Relaxed structures: Pnma Sr3GeO(100) on Pm-3m BaZrO3(110)

1 cell of Sr3GeO(100) on 3 of BaZrO3(110), with [001] along [1-11]; the film is strained by +2.1% and +1.9% in the plane and −1.0% along its normal. The learned potential PET-MAD placed the film on the substrate, for up to three pairs of terminations. DFT then relaxed up to 6 Å on each side of the interface, with the rest of the substrate held and the rest of the film rigid, and the same atoms of each slab alone.

The strained slab of Pnma Sr3GeO(100) alone (14 Ge, 14 O and 42 Sr atoms), relaxed in r2SCAN+rVV10:
70
Lattice="4.1947 5.9322 0 -8.3894 5.9322 0 0 0 38.4" pbc="T T F"
Sr -0.97 9.347 7.282
Sr 1.958 4.526 7.351
O -3.961 5.176 8.548
O 0.703 2.853 8.64
Sr -1.511 4.29 8.589
Sr -5.886 6.835 8.635
Ge 0.414 6.96 8.798
Ge -3.689 10.018 8.829
Sr -0.79 1.129 10.033
Sr -2.788 7.192 10.321
Sr -4.48 3.936 10.507
Sr 1.634 3.786 10.675
Ge -1.552 4.052 12.049
Sr -3.466 10.332 12.136
O 2.649 5.581 12.186
Sr 0.32 6.723 12.184
Ge -5.684 7.012 12.184
O -1.58 8.52 12.188
Sr -0.66 1.429 13.747
Sr -4.36 4.045 13.745
Sr 1.931 4.048 14.091
Sr -2.756 7.361 14.088
Sr -5.999 6.701 15.641
Ge 0.536 7.057 15.578
O 0.533 2.591 15.679
Sr -1.331 4.413 15.72
O -3.667 5.557 15.68
Ge -3.672 9.991 15.776
Sr -0.872 1.139 17.27
Sr -4.575 3.755 17.269
Sr 1.721 3.752 17.614
Sr -2.97 7.069 17.614
Ge -1.573 4.057 19.101
O 2.626 5.559 19.204
Sr 0.293 6.701 19.242
O -1.566 8.524 19.203
Sr -3.429 10.346 19.166
Ge -5.754 7.055 19.302
Sr -0.66 1.429 20.796
Sr -4.36 4.045 20.794
Sr 1.931 4.048 21.139
Sr -2.756 7.361 21.136
Ge 0.536 7.057 22.626
O 0.533 2.591 22.728
O -3.667 5.557 22.728
Sr -5.999 6.701 22.689
Sr -1.331 4.413 22.769
Ge -3.672 9.991 22.824
Sr -0.872 1.139 24.318
Sr -4.575 3.755 24.317
Sr 1.721 3.752 24.663
Sr -2.97 7.069 24.662
Ge -1.654 4.093 26.175
O 2.611 5.534 26.229
O -1.558 8.522 26.22
Sr -3.436 10.345 26.215
Sr 0.32 6.702 26.277
Ge -5.779 7.074 26.335
Sr -0.592 1.414 27.721
Sr -2.888 7.21 27.891
Sr -4.526 3.902 28.094
Sr 1.89 4.053 28.368
Ge 0.576 7.011 29.6
Ge -3.535 10.063 29.633
O 0.352 2.313 29.779
Sr -1.421 4.291 29.791
Sr -5.833 6.787 29.846
O -3.373 5.923 29.852
Sr -0.894 0.641 31.05
Sr -2.144 7.692 31.104

The interface (21 Ba, 14 Ge, 77 O, 42 Sr and 21 Zr atoms), relaxed in r2SCAN+rVV10:
175
Lattice="4.1947 5.9322 0 -8.3894 5.9322 0 0 0 60.48" pbc="T T F"
O -6.289 4.788 7.526
O -2.095 4.788 7.526
O 2.1 4.788 7.526
Ba 0.002 0.053 8.521
O 0.003 2.798 8.468
Ba -4.193 5.985 8.521
Ba 0.002 5.985 8.521
O -4.192 8.73 8.468
O 0.003 8.73 8.468
Zr -2.096 3.191 8.593
Zr 2.099 3.191 8.593
Zr -2.096 9.123 8.593
O -6.291 7.266 9.915
O -2.097 7.266 9.915
O 2.098 7.266 9.915
O -2.099 4.259 10.24
O 2.096 4.259 10.24
O -2.099 10.191 10.24
O -4.194 5.914 11.523
O 0.001 5.914 11.523
Zr -6.292 5.969 11.524
Zr -2.097 5.969 11.524
Zr 2.097 5.969 11.524
O -4.194 11.846 11.523
Ba -4.194 2.973 11.57
Ba 0.001 2.973 11.57
Ba -4.194 8.905 11.57
O -2.097 1.483 13.022
O -6.292 4.449 13.022
O -2.097 4.449 13.022
O 2.097 4.449 13.022
O -6.292 7.415 13.022
O -2.097 7.415 13.022
Ba 0 0 14.505
O -4.195 2.966 14.505
Zr -2.097 2.966 14.505
O 0 2.966 14.505
Zr 2.097 2.966 14.505
Ba -4.195 5.932 14.505
Ba 0 5.932 14.505
O -4.195 8.898 14.505
Zr -2.097 8.898 14.505
O -2.097 1.483 15.989
O -6.292 4.449 15.989
O -2.097 4.449 15.989
O 2.097 4.449 15.989
O -6.292 7.415 15.989
O -2.097 7.415 15.989
O 0 0 17.472
Ba -4.195 2.966 17.472
Ba 0 2.966 17.472
Zr -6.292 5.932 17.472
O -4.195 5.932 17.472
Zr -2.097 5.932 17.472
O 0 5.932 17.472
Zr 2.097 5.932 17.472
Ba -4.195 8.898 17.472
O -2.097 1.483 18.955
O -6.292 4.449 18.955
O -2.097 4.449 18.955
O 2.097 4.449 18.955
O -6.292 7.415 18.955
O -2.097 7.415 18.955
Ba 0 0 20.438
O -4.195 2.966 20.438
Zr -2.097 2.966 20.438
O 0 2.966 20.438
Zr 2.097 2.966 20.438
Ba -4.195 5.932 20.438
Ba 0 5.932 20.438
O -4.195 8.898 20.438
Zr -2.097 8.898 20.438
O -2.097 1.483 21.921
O -6.292 4.449 21.921
O -2.097 4.449 21.921
O 2.097 4.449 21.921
O -6.292 7.415 21.921
O -2.097 7.415 21.921
Ba -0.01 2.973 23.343
O -4.203 5.906 23.34
Ba -4.206 2.984 23.369
O -8.375 5.939 23.387
Zr -2.131 5.941 23.415
O 0.003 5.937 23.444
Zr -6.278 5.954 23.423
Zr 2.128 5.965 23.384
Ba -4.196 8.883 23.354
O -2.131 4.222 24.663
O 2.149 4.271 24.668
O -2.179 10.247 24.845
O 2.145 7.24 25.043
O -6.261 7.257 25.034
O -2.131 7.216 25.056
O 0.002 2.916 26.206
Ba 0.093 5.967 26.183
Zr 2.057 3.135 26.264
Zr -2.083 3.165 26.327
Ba -8.332 5.999 26.403
O 0.007 8.752 26.387
Zr -2.136 8.95 26.357
O -4.248 8.645 26.528
Ba -4.283 5.906 26.781
O -2 4.804 27.387
O 2.273 4.697 27.457
O -2.208 10.237 27.827
Sr -4.76 9.291 29.146
Sr -1.138 5.87 29.403
Sr -1.458 9.742 30.165
Sr 2.337 6.363 30.632
O 0.218 7.782 30.62
Ge 0.48 3.564 30.735
Ge -3.819 6.601 30.66
O -3.876 10.843 30.688
Sr -6.928 6.75 31.876
Sr -2.563 3.517 32.024
Sr -0.823 6.86 32.598
Sr -4.501 9.502 32.589
Sr 0.526 3.734 34.038
Ge 2.394 6.447 33.999
O -1.807 4.956 34.069
Sr -4.101 6.13 34.065
O -5.935 7.908 34.087
Ge -1.734 9.444 34.237
Sr -2.675 3.157 35.646
Sr -7.365 6.473 35.644
Sr -1.072 6.471 35.989
Sr -4.774 9.089 35.987
Ge 0.323 3.461 37.477
Sr -1.531 9.749 37.539
Sr 2.191 6.105 37.619
O 0.326 7.927 37.578
O -3.864 10.893 37.578
Ge -3.858 6.46 37.675
Sr -2.464 3.447 39.169
Sr -7.15 6.763 39.167
Sr -0.861 6.766 39.513
Sr -4.56 9.381 39.512
Ge 2.432 6.461 41
Sr 0.566 3.818 41.141
O -1.767 4.96 41.102
Sr -4.102 6.104 41.065
O -5.965 7.926 41.101
Ge -1.777 9.396 41.2
Sr -2.675 3.157 42.694
Sr -7.365 6.473 42.692
Sr -1.072 6.471 43.038
Sr -4.774 9.089 43.035
Ge 0.323 3.461 44.525
O 0.326 7.927 44.626
Sr -1.531 9.749 44.588
O -3.864 10.893 44.626
Sr 2.191 6.105 44.667
Ge -3.858 6.46 44.723
Sr -2.464 3.447 46.217
Sr -7.15 6.763 46.216
Sr -0.861 6.766 46.561
Sr -4.56 9.381 46.561
Ge 2.407 6.416 47.987
Sr 0.569 3.815 48.14
O -1.748 4.962 48.136
Sr -4.067 6.158 48.148
O -5.964 7.942 48.137
Ge -1.8 9.361 48.225
Sr -2.74 3.095 49.585
Sr -7.395 6.388 49.584
Sr -1.047 6.337 50.264
Sr -4.903 9.063 50.265
Ge 0.254 3.37 51.45
Sr -1.676 9.543 51.512
Ge -4.017 6.227 51.556
O 0.488 8.047 51.616
O -3.803 11.081 51.616
Sr 2.207 6.135 51.728
Sr -2.512 3.79 52.941
Sr -6.82 6.839 52.941

The strained slab of Pnma Sr3GeO(100) alone (14 Ge, 14 O and 42 Sr atoms), relaxed in r2SCAN+rVV10:
70
Lattice="4.1947 5.9322 0 -8.3894 5.9322 0 0 0 38.4" pbc="T T F"
Sr -1.011 6.164 7.348
Sr -5.109 9.064 7.347
O 0.182 7.836 8.695
Sr -1.584 9.699 8.65
O -3.931 10.746 8.695
Ge 0.495 3.743 8.784
Sr 2.366 6.39 8.787
Ge -3.757 6.629 8.854
Sr -2.513 3.631 10.04
Sr -6.997 6.801 10.037
Sr -0.751 6.83 10.709
Sr -4.568 9.529 10.708
Ge 2.456 6.517 12.072
Sr 0.521 3.78 12.165
O -1.782 4.989 12.167
Sr -4.085 6.166 12.165
O -5.96 7.944 12.167
Ge -1.74 9.48 12.264
Sr -2.67 3.194 13.743
Sr -7.359 6.51 13.742
Sr -1.066 6.507 14.087
Sr -4.768 9.126 14.084
Ge 0.329 3.498 15.574
Sr -1.526 9.786 15.637
Sr 2.196 6.142 15.716
O 0.332 7.964 15.675
O -3.858 10.93 15.675
Ge -3.852 6.496 15.772
Sr -2.458 3.484 17.266
Sr -7.144 6.8 17.265
Sr -0.855 6.803 17.61
Sr -4.554 9.418 17.61
Ge 2.438 6.498 19.097
Sr 0.572 3.854 19.238
O -1.761 4.996 19.2
Sr -4.096 6.141 19.162
O -5.959 7.963 19.199
Ge -1.771 9.432 19.297
Sr -2.67 3.194 20.792
Sr -7.359 6.51 20.79
Sr -1.066 6.507 21.135
Sr -4.768 9.126 21.132
Ge 0.329 3.498 22.622
O 0.332 7.964 22.723
Sr -1.526 9.786 22.685
O -3.858 10.93 22.724
Sr 2.196 6.142 22.765
Ge -3.852 6.496 22.82
Sr -2.458 3.484 24.314
Sr -7.144 6.8 24.313
Sr -0.855 6.803 24.659
Sr -4.554 9.418 24.658
Ge 2.412 6.453 26.085
Sr 0.575 3.852 26.238
O -1.742 4.999 26.233
Sr -4.061 6.194 26.245
O -5.959 7.979 26.234
Ge -1.794 9.397 26.323
Sr -2.734 3.132 27.682
Sr -7.39 6.424 27.682
Sr -1.041 6.373 28.361
Sr -4.897 9.099 28.363
Ge 0.26 3.407 29.547
Sr -1.67 9.58 29.609
Ge -4.012 6.264 29.653
O 0.494 8.083 29.714
O -3.798 11.118 29.713
Sr 2.213 6.171 29.826
Sr -2.506 3.827 31.038
Sr -6.814 6.876 31.039
